Relaxed structures from a DFT study of the asymmetric 34.3° tilt grain boundary about [110], (-6 6 5)/(1 -1 -3) in CsCl-type NiAl

They can include metastable forms and reference structures, such as a clean host or a free molecule. Learned potentials proposed many of the starting structures, and made any amorphous part.

A form of the boundary (173 Al and 173 Ni atoms), relaxed in r2SCAN:
346
Lattice="4.05 0 -0.0003 2.025 20.0461 0.004 -2.0101 -7.7369 50.848" pbc="T T T"
Al 0 0 0
Ni 2.025 8.28 0.167
Al 4.05 16.522 0.263
Ni 4.049 4.769 0.463
Al 2.025 13.009 0.544
Ni 2.025 1.254 0.731
Al 4.05 9.507 0.879
Ni 2.025 17.767 0.998
Al 2.025 6.01 1.196
Ni 4.05 14.249 1.273
Al 4.05 2.492 1.469
Ni 2.025 10.739 1.597
Al 4.05 19.021 1.726
Ni 4.05 7.247 1.936
Al 2.025 15.495 2.004
Ni 2.025 3.734 2.203
Al 4.05 11.986 2.295
Ni 0 0.214 2.465
Al 2.025 8.485 2.644
Ni 4.05 16.749 2.723
Al 4.05 4.978 2.928
Ni 2.024 13.226 3.007
Al 2.025 1.46 3.195
Ni 4.05 9.731 3.348
Al 2.025 17.984 3.456
Ni 2.024 6.224 3.676
Al 4.05 14.474 3.74
Ni 4.05 2.705 3.942
Al 2.025 10.959 4.074
Ni 4.051 19.222 4.195
Al 4.049 7.468 4.412
Ni 2.026 15.721 4.47
Al 2.025 3.947 4.672
Ni 4.05 12.198 4.738
Al 0 0.43 4.912
Ni 2.024 8.704 5.121
Al 4.05 16.951 5.194
Ni 4.05 5.191 5.38
Al 2.025 13.438 5.465
Ni 2.025 1.676 5.657
Al 4.05 9.931 5.827
Ni 2.025 18.199 5.912
Al 2.025 6.447 6.146
Ni 4.05 14.68 6.215
Al 4.05 2.923 6.435
Ni 2.025 11.154 6.569
Al 2.025 -0.603 6.663
Ni 4.051 7.683 6.93
Al 2.025 15.929 6.942
Ni 2.026 4.169 7.128
Al 4.05 12.404 7.163
Ni 0.001 0.632 7.332
Al 2.025 8.931 7.625
Ni 4.05 17.181 7.652
Al 4.05 5.391 7.816
Ni 2.025 13.622 7.911
Al 2.025 1.893 8.111
Ni 4.05 10.199 8.269
Al 2.025 18.4 8.389
Ni 2.026 6.686 8.644
Al 4.05 14.952 8.649
Ni 4.051 3.143 9.046
Ni 2.026 -0.43 9.156
Al 2.025 11.349 9.161
Ni 2.026 16.158 9.443
Al 4.05 7.991 9.471
Ni 4.05 12.742 9.491
Al 2.025 4.365 9.627
Al 0.001 0.793 9.719
Ni 4.05 5.633 10.128
Ni 2.025 9.066 10.122
Al 4.051 17.383 10.137
Al 2.026 13.873 10.328
Ni 2.026 2.075 10.521
Ni 4.051 10.532 10.699
Ni 0.001 -1.395 10.857
Al 2.026 6.704 11.106
Ni 4.051 15.106 11.157
Al 4.051 3.845 11.681
Al 2.026 -0.216 11.788
Ni 0 1.413 11.907
Al 4.051 12.769 11.908
Al 2.026 10.758 11.973
Al 2.025 16.331 11.998
Al 4.05 8.75 12.343
Ni 4.051 6.368 12.493
Ni 4.05 17.432 12.518
Ni 2.025 13.981 12.672
Al 2.026 2.341 12.954
Ni 2.026 4.806 13.209
Ni 0 -1.493 13.313
Ni 4.052 10.937 13.303
Al 4.051 15.034 13.639
Al 2.026 7.223 13.713
Al 0.001 0.69 14.038
Ni 0.001 3.11 14.102
Ni 2.026 9.626 14.186
Al 2.026 12.163 14.362
Al 2.026 -1.192 14.601
Al 4.051 5.46 14.647
Ni 4.051 7.954 14.835
Ni 2.026 14.583 15.068
Ni 2.026 1.305 15.241
Al 2.026 16.995 15.219
Al 2.026 3.706 15.465
Al 4.051 10.331 15.516
Ni 4.051 12.813 15.733
Ni 2.025 6.125 15.933
Ni 0.001 -0.674 15.955
Al 2.026 8.536 16.321
Al 4.052 15.242 16.305
Al 0.001 1.896 16.43
Ni 2.026 11.013 16.711
Ni 2.026 -2.382 16.785
Ni 4.051 4.316 16.794
Al 2.027 13.405 17.142
Al 4.051 6.763 17.177
Al 2.027 0.02 17.259
Ni 2.027 15.867 17.507
Ni 2.026 2.49 17.679
Ni 4.051 9.177 17.654
Al 4.052 11.628 18.001
Al 0.002 -1.794 18.093
Al 2.027 4.923 18.082
Ni 0.003 0.637 18.538
Ni 2.027 7.358 18.494
Ni 4.052 14.038 18.478
Al 2.027 9.798 18.902
Al 4.052 16.453 18.912
Al 0.002 3.096 18.968
Ni 2.027 12.223 19.312
Ni 2.028 -1.166 19.409
Ni 4.052 5.538 19.368
Al 2.028 14.655 19.747
Al 2.028 1.272 19.831
Al 4.053 7.965 19.794
Ni 0.003 -2.983 20.231
Ni 2.028 3.705 20.239
Ni 4.053 10.409 20.199
Al 4.053 12.833 20.627
Al 0.004 -0.55 20.697
Al 2.028 6.145 20.666
Ni 0.004 1.887 21.133
Ni 2.029 8.58 21.075
Ni 4.054 15.262 21.078
Al 2.029 -2.367 21.543
Al 0.004 4.323 21.539
Al 2.029 11.014 21.496
Ni 2.029 13.443 21.92
Ni 2.029 0.064 21.986
Ni 4.054 6.757 21.968
Al 2.029 2.503 22.417
Al 4.054 9.192 22.373
Al 2.029 15.865 22.388
Ni 2.03 4.933 22.834
Ni 4.054 11.623 22.795
Ni 0.004 -1.749 22.856
Al 4.055 14.051 23.237
Al 0.005 0.682 23.287
Al 2.03 7.371 23.252
Ni 2.03 -3.567 23.689
Ni 0.005 3.118 23.719
Ni 2.03 9.803 23.665
Al 2.03 -1.138 24.148
Al 0.005 5.548 24.13
Al 2.03 12.235 24.096
Ni 2.03 14.663 24.55
Ni 2.031 1.29 24.578
Ni 4.055 7.981 24.551
Al 0.005 -2.957 25.002
Al 2.03 3.724 25.01
Al 4.055 10.416 24.967
Ni 2.031 6.16 25.425
Ni 4.056 12.846 25.399
Ni 0.006 -0.526 25.45
Al 2.031 8.595 25.84
Al 4.056 15.277 25.847
Al 0.006 1.904 25.883
Ni 2.031 -2.343 26.3
Ni 0.006 4.338 26.299
Ni 2.031 11.029 26.271
Al 4.056 6.772 26.719
Al 2.031 13.458 26.701
Al 2.031 0.085 26.753
Ni 4.057 9.201 27.13
Ni 2.032 2.517 27.185
Ni 2.032 15.887 27.161
Al 0.007 -1.731 27.612
Al 2.032 4.949 27.597
Al 4.057 11.638 27.562
Ni 2.032 7.386 28.016
Ni 4.057 14.068 27.993
Ni 0.007 0.697 28.054
Al 2.032 9.817 28.433
Al 2.032 -3.545 28.461
Al 0.007 3.128 28.476
Ni 2.033 -1.123 28.93
Ni 0.008 5.563 28.881
Ni 2.032 12.256 28.863
Al 4.057 7.996 29.31
Al 2.033 14.687 29.306
Al 2.033 1.305 29.354
Ni 4.058 10.433 29.716
Ni 0.008 -2.942 29.771
Ni 2.033 3.739 29.775
Al 0.008 -0.513 30.223
Al 2.033 6.175 30.183
Al 4.058 12.87 30.153
Ni 2.033 8.615 30.61
Ni 4.059 15.303 30.618
Ni 0.009 1.911 30.65
Al 2.033 11.048 31.018
Al 2.034 -2.336 31.103
Al 0.009 4.355 31.055
Ni 2.034 13.486 31.441
Ni 2.034 0.096 31.538
Ni 0.009 6.781 31.482
Al 0.009 -4.133 31.937
Al 2.035 2.522 31.947
Al 4.059 9.224 31.881
Ni 4.059 11.683 32.311
Ni 0.01 -1.718 32.372
Ni 2.034 4.961 32.355
Al 0.01 0.691 32.848
Al 2.035 7.396 32.768
Al 4.059 14.114 32.757
Ni 0.011 3.143 33.196
Ni 2.035 9.83 33.17
Ni 2.035 -3.547 33.342
Al 2.035 12.299 33.591
Al 2.035 -1.085 33.707
Al 0.01 5.557 33.672
Ni 2.035 1.306 34.138
Ni 0.011 8.003 34.056
Ni 2.035 14.702 34.064
Al 4.06 10.424 34.419
Al 0.01 -2.922 34.544
Al 2.035 3.784 34.529
Ni 2.036 6.195 34.916
Ni 4.06 12.994 34.895
Ni 0.01 -0.493 35.117
Al 0.01 1.989 35.333
Al 2.035 8.613 35.385
Al 2.036 -4.676 35.63
Ni 2.035 11.014 35.609
Ni 2.035 -2.263 35.781
Ni 0.01 4.365 36.014
Al 0.011 6.86 36.203
Al 2.035 13.511 36.249
Al 2.035 0.156 36.487
Ni 2.035 2.694 36.663
Ni 4.061 9.21 36.747
Al 4.06 11.629 36.812
Al 2.036 5.097 37.137
Al 0.01 -2.714 37.21
Ni 0.01 1.382 37.546
Ni 4.061 13.813 37.537
Ni 2.036 7.514 37.64
Al 2.036 9.979 37.895
Ni 2.036 -1.662 38.178
Ni 0.012 -5.113 38.332
Ni 0.01 5.952 38.356
Al 0.012 3.57 38.507
Al 2.036 -4.012 38.852
Al 0.011 -0.449 38.942
Al 2.035 1.562 38.876
Ni 4.061 10.907 38.943
Al 2.036 12.536 39.061
Al 0.011 8.475 39.169
Ni 0.011 -2.786 39.692
Al 2.035 5.616 39.744
Ni 4.06 13.715 39.992
Ni 0.01 1.787 40.151
Ni 2.036 10.245 40.328
Al 2.036 -1.554 40.522
Al 0.011 -5.064 40.713
Ni 2.037 3.254 40.727
Ni 0.012 6.687 40.722
Al 4.06 11.527 41.131
Al 2.036 7.955 41.223
Ni 2.036 -3.838 41.407
Ni 0.011 -0.422 41.358
Al 0.012 4.329 41.379
Al 2.036 0.971 41.688
Ni 2.035 12.75 41.693
Ni 0.011 9.177 41.803
Al 0.011 -2.633 42.2
Ni 2.036 5.634 42.206
Al 2.036 -6.081 42.46
Ni 0.012 2.121 42.581
Al 2.036 10.427 42.739
Ni 2.036 -1.303 42.938
Al 0.011 6.929 43.034
Ni 0.011 -4.862 43.197
Al 2.037 3.388 43.225
Ni 4.061 11.688 43.517
Al 0.012 -0.084 43.686
Ni 2.036 8.15 43.721
Al 2.036 -3.609 43.908
Ni 0.011 4.637 43.919
Al 2.036 12.922 44.187
Ni 2.037 1.165 44.281
Al 0.011 9.397 44.414
Ni 0.011 -2.36 44.634
Al 2.037 5.873 44.703
Ni 2.036 -5.879 44.937
Al 0.012 2.389 45.023
Ni 2.036 10.644 45.193
Al 2.036 -1.118 45.385
Ni 0.011 7.128 45.47
Al 0.011 -4.632 45.655
Ni 2.037 3.616 45.728
Al 4.061 11.889 45.938
Ni 0.011 0.122 46.111
Al 2.036 8.372 46.178
Ni 2.036 -3.401 46.379
Al 0.012 4.851 46.437
Ni 0.011 -6.902 46.655
Al 2.036 1.361 46.776
Ni 0.011 9.614 46.907
Al 0.011 -2.154 47.11
Ni 2.037 6.096 47.174
Al 2.036 -5.664 47.393
Ni 0.012 2.589 47.501
Al 2.036 10.859 47.655
Ni 2.037 -0.906 47.843
Al 0.011 7.342 47.922
Ni 0.012 -4.43 48.127
Al 2.037 3.835 48.205
Ni 4.061 12.105 48.384
Al 0.012 0.333 48.555
Ni 2.036 8.585 48.646
Al 2.037 -3.175 48.845
Ni 0.012 5.073 48.914
Al 0.011 -6.701 49.123
Ni 2.036 1.581 49.253
Al 0.011 9.828 49.38
Ni 0.011 -1.929 49.576
Al 2.037 6.31 49.654
Ni 2.036 -5.447 49.851
Al 0.012 2.813 49.971
Ni 2.037 11.066 50.119
Al 2.036 -0.689 50.305
Ni 0.012 7.55 50.386
Al 0.011 -4.202 50.586
Ni 2.037 4.04 50.682

A form of the boundary (165 Al and 165 Ni atoms), relaxed in r2SCAN:
330
Lattice="4.05 0 -0.0002 2.025 20.0461 0.0098 0.0165 -1.0421 48.4463" pbc="T T T"
Ni 3.038 10.023 0
Al 5.063 18.282 0.111
Ni 1.013 6.531 0.354
Al 3.037 14.757 0.367
Ni 3.037 3.01 0.64
Al 5.062 11.256 0.705
Ni 3.038 19.524 0.862
Al 3.038 7.768 1.069
Ni 5.062 15.996 1.091
Al 1.012 4.262 1.368
Ni 3.037 12.487 1.402
Al 3.037 0.731 1.602
Ni 1.013 9.007 1.775
Al 3.037 17.245 1.825
Ni 3.037 5.507 2.1
Al 5.063 13.727 2.111
Ni 1.012 1.987 2.357
Al 3.038 10.234 2.478
Ni 5.062 18.493 2.577
Al 1.012 6.748 2.824
Ni 3.038 14.961 2.826
Al 3.037 3.236 3.101
Ni 5.063 11.465 3.187
Al 3.038 19.754 3.322
Al 5.063 16.214 3.54
Ni 3.038 7.989 3.557
Ni 1.012 4.483 3.837
Al 3.038 12.702 3.863
Ni 3.037 0.966 4.065
Al 1.012 9.219 4.26
Ni 3.037 17.474 4.278
Al 3.037 5.722 4.568
Ni 5.063 13.937 4.568
Al 1.013 2.205 4.825
Ni 3.037 10.46 4.962
Al 5.063 18.724 5.038
Ni 1.012 6.963 5.309
Al 3.038 15.187 5.276
Ni 3.038 3.451 5.578
Al 5.063 11.682 5.682
Ni 1.013 -0.079 5.786
Al 3.037 8.204 6.042
Ni 5.063 16.429 5.961
Al 1.013 4.691 6.312
Ni 3.038 12.923 6.291
Al 3.038 1.169 6.528
Ni 1.012 9.443 6.746
Al 3.038 17.681 6.724
Ni 3.038 5.929 7.03
Al 5.062 14.143 7.033
Ni 1.014 2.417 7.3
Al 3.037 10.673 7.448
Ni 5.064 18.926 7.519
Ni 3.038 15.381 7.712
Al 1.012 7.19 7.792
Al 3.038 3.667 8.082
Al 1.013 0.134 8.249
Ni 5.062 11.895 8.225
Al 5.063 16.617 8.357
Ni 3.038 8.436 8.557
Al 3.037 13.137 8.704
Ni 1.014 4.917 8.774
Ni 3.038 1.363 8.973
Al 1.012 9.673 9.248
Ni 3.038 17.895 9.17
Al 3.038 6.156 9.483
Ni 5.062 14.334 9.539
Al 1.014 2.65 9.767
Ni 3.037 10.954 9.911
Al 5.063 19.144 10.031
Al 3.037 15.626 10.185
Ni 1.013 7.443 10.313
Ni 5.062 16.82 10.638
Ni 1.013 0.311 10.707
Ni 3.039 3.921 10.698
Al 5.062 12.09 10.891
Ni 3.037 13.425 11.004
Al 3.038 8.71 11.116
Al 1.014 5.164 11.261
Al 3.039 1.58 11.357
Al 3.038 18.007 11.586
Ni 5.063 9.777 11.692
Ni 3.038 6.38 11.834
Al 5.064 14.8 12.057
Ni 1.013 2.968 12.204
Ni 3.039 11.025 12.401
Al 1.014 7.468 12.811
Ni 5.065 19.596 12.761
Ni 5.063 17.24 12.929
Al 1.015 0.71 13.168
Al 3.04 13.21 13.242
Al 3.039 4.535 13.4
Ni 3.039 15.607 13.437
Ni 3.039 2.122 13.585
Al 5.065 11.273 13.75
Al 3.039 18.064 14.09
Ni 3.04 6.982 14.241
Al 3.04 9.418 14.33
Ni 5.065 13.798 14.419
Al 1.014 2.893 14.685
Al 5.064 16.109 14.894
Ni 1.014 5.319 14.969
Ni 3.04 11.788 15.115
Ni 5.064 18.521 15.299
Al 3.039 0.9 15.531
Al 1.015 7.712 15.47
Al 3.04 14.343 15.689
Ni 3.039 3.448 15.877
Ni 5.065 10.104 15.959
Ni 3.04 16.791 16.161
Al 3.039 5.846 16.334
Al 5.065 12.495 16.456
Al 3.04 19.244 16.51
Ni 3.04 8.31 16.677
Ni 1.014 1.636 16.883
Ni 5.065 14.928 16.982
Al 1.015 4.073 17.194
Al 3.04 10.688 17.275
Al 5.065 17.373 17.429
Ni 1.014 6.489 17.648
Ni 3.04 -0.216 17.721
Ni 3.041 13.091 17.79
Al 3.04 2.234 18.111
Al 1.015 8.892 18.093
Al 3.041 15.539 18.272
Ni 3.041 4.657 18.489
Ni 5.066 11.3 18.615
Ni 3.04 17.999 18.68
Al 3.041 7.093 18.933
Al 1.016 0.397 19.038
Al 5.067 13.722 19.1
Ni 1.016 2.841 19.396
Ni 3.041 9.502 19.424
Ni 5.067 16.153 19.556
Al 1.017 5.269 19.809
Al 3.042 11.915 19.934
Al 5.066 18.619 19.939
Ni 3.042 1.014 20.301
Ni 1.017 7.694 20.255
Ni 3.043 14.343 20.423
Al 3.042 3.45 20.695
Al 5.067 10.102 20.758
Al 3.042 16.784 20.829
Ni 3.043 5.881 21.114
Ni 5.068 12.524 21.24
Ni 3.042 19.227 21.221
Al 1.018 1.625 21.589
Al 3.043 8.299 21.583
Al 5.068 14.955 21.704
Ni 1.018 4.059 21.983
Ni 3.043 10.722 22.086
Ni 5.068 17.395 22.115
Al 1.018 6.485 22.425
Al 3.043 -0.202 22.49
Al 3.044 13.139 22.557
Ni 3.044 2.237 22.885
Ni 1.019 8.907 22.906
Ni 3.044 15.575 22.998
Al 3.044 4.671 23.286
Al 5.069 11.326 23.393
Al 3.044 18.013 23.391
Ni 3.044 7.096 23.742
Ni 1.019 0.407 23.775
Ni 5.069 13.747 23.855
Al 1.019 2.849 24.161
Al 3.044 9.514 24.223
Al 5.07 16.179 24.286
Ni 1.02 5.28 24.592
Ni 3.044 11.931 24.705
Ni 5.07 18.621 24.672
Al 3.045 1.015 25.056
Al 1.02 7.702 25.054
Al 3.045 14.356 25.161
Ni 3.045 3.453 25.449
Ni 5.07 10.121 25.541
Ni 3.045 16.791 25.562
Al 3.045 5.889 25.89
Al 5.071 12.543 26.022
Al 3.046 19.23 25.957
Ni 1.021 1.633 26.332
Ni 3.046 8.306 26.361
Ni 5.071 14.969 26.464
Al 1.021 4.072 26.743
Al 3.046 10.729 26.863
Al 5.071 17.403 26.858
Ni 3.047 -0.199 27.226
Ni 1.021 6.503 27.207
Ni 3.046 13.147 27.333
Al 3.047 2.244 27.617
Al 1.022 8.925 27.689
Al 3.047 15.578 27.752
Ni 3.046 4.685 28.024
Ni 3.047 18.014 28.146
Ni 5.072 11.334 28.192
Al 1.023 0.409 28.508
Al 3.047 7.113 28.513
Al 5.072 13.759 28.637
Ni 1.022 2.875 28.891
Ni 3.048 9.526 29.022
Ni 5.073 16.187 29.051
Al 1.022 5.306 29.346
Al 5.073 18.631 29.409
Al 3.048 11.935 29.513
Ni 3.049 1.029 29.766
Ni 1.023 7.728 29.831
Ni 3.048 14.371 29.958
Al 3.048 3.489 30.175
Al 3.049 16.794 30.336
Al 5.074 10.135 30.353
Ni 3.048 5.937 30.657
Ni 3.049 19.243 30.725
Ni 5.075 12.538 30.799
Al 1.024 1.655 31.018
Al 3.049 8.34 31.172
Al 5.074 14.955 31.252
Ni 1.024 4.1 31.465
Ni 5.075 17.392 31.563
Ni 3.049 10.718 31.769
Al 3.049 -0.216 31.937
Al 1.024 6.532 31.99
Al 3.049 13.182 32.113
Ni 3.049 2.237 32.286
Ni 1.024 8.924 32.487
Ni 3.05 15.58 32.57
Al 3.049 4.685 32.758
Al 3.05 18.128 32.916
Al 5.074 11.315 32.977
Ni 1.025 0.507 33.148
Ni 3.049 7.24 33.332
Ni 5.075 13.709 33.478
Al 1.025 2.918 33.553
Al 5.075 16.135 33.762
Ni 1.024 5.23 34.028
Al 3.049 9.61 34.116
Ni 3.049 12.046 34.206
Al 3.05 0.964 34.357
Al 1.024 7.755 34.697
Ni 3.05 16.906 34.862
Ni 3.05 3.421 35.01
Al 3.05 14.493 35.047
Al 3.049 5.818 35.205
Al 5.074 18.318 35.279
Ni 1.026 1.788 35.518
Al 5.075 11.56 35.635
Ni 1.024 -0.568 35.686
Ni 3.05 8.002 36.046
Ni 5.076 16.06 36.243
Al 1.025 4.228 36.389
Ni 3.051 12.648 36.613
Ni 5.076 9.251 36.755
Al 3.051 1.021 36.861
Al 3.05 17.448 37.09
Al 5.075 13.864 37.186
Al 3.051 10.318 37.331
Ni 3.052 5.603 37.442
Al 1.027 6.938 37.556
Ni 3.05 15.107 37.748
Ni 5.075 18.717 37.74
Ni 1.027 2.208 37.809
Ni 5.075 11.585 38.134
Al 3.052 3.402 38.262
Al 1.026 -0.116 38.415
Ni 3.052 8.074 38.536
Al 5.075 16.378 38.68
Ni 1.027 4.694 38.907
Al 3.05 12.872 38.964
Al 5.077 9.355 39.199
Ni 3.051 1.133 39.277
Ni 3.051 17.665 39.474
Al 3.052 5.891 39.742
Ni 5.075 14.111 39.673
Ni 3.051 10.592 39.889
Al 1.026 2.411 40.09
Ni 1.027 7.133 40.222
Al 5.076 18.894 40.198
Al 3.051 15.361 40.365
Ni 3.051 3.647 40.735
Al 5.077 11.838 40.655
Ni 1.025 0.102 40.928
Al 3.052 8.355 40.999
Ni 5.075 16.611 41.146
Al 1.026 4.884 41.413
Ni 3.051 13.099 41.417
Al 3.051 1.347 41.723
Ni 5.077 9.585 41.701
Al 3.051 17.859 41.918
Al 5.076 14.336 42.135
Ni 3.051 6.105 42.156
Al 3.052 10.824 42.404
Ni 1.026 2.599 42.486
Ni 5.076 19.106 42.661
Al 1.026 7.345 42.765
Ni 3.051 15.577 42.868
Ni 5.077 12.065 43.138
Al 3.051 3.841 43.171
Al 1.026 0.304 43.409
Ni 3.052 8.568 43.485
Al 5.076 16.823 43.622
Ni 1.026 5.091 43.879
Al 3.052 13.305 43.879
Ni 3.051 1.554 44.169
Al 5.076 9.809 44.187
Ni 3.052 18.062 44.382
Al 3.051 6.326 44.584
Ni 5.077 14.545 44.609
Al 1.026 2.814 44.907
Ni 3.051 11.039 44.89
Al 3.051 -0.726 45.125
Ni 1.026 7.562 45.26
Al 3.052 15.791 45.346
Ni 3.051 4.066 45.62
Al 5.077 12.279 45.623
Ni 1.027 0.535 45.869
Al 3.051 8.794 45.969
Ni 5.077 17.041 46.09
Al 1.026 5.301 46.335
Ni 3.052 13.521 46.347
Al 3.052 1.783 46.622
Ni 5.076 10.021 46.672
Al 3.051 18.297 46.844
Ni 3.052 6.541 47.045
Al 5.077 14.766 47.079
Ni 1.027 3.032 47.356
Al 3.051 11.259 47.377
Ni 3.051 -0.496 47.585
Al 1.027 7.772 47.742
Ni 3.051 16.018 47.807
Al 3.051 4.271 48.08
Ni 5.076 12.497 48.093
Al 1.026 0.746 48.336
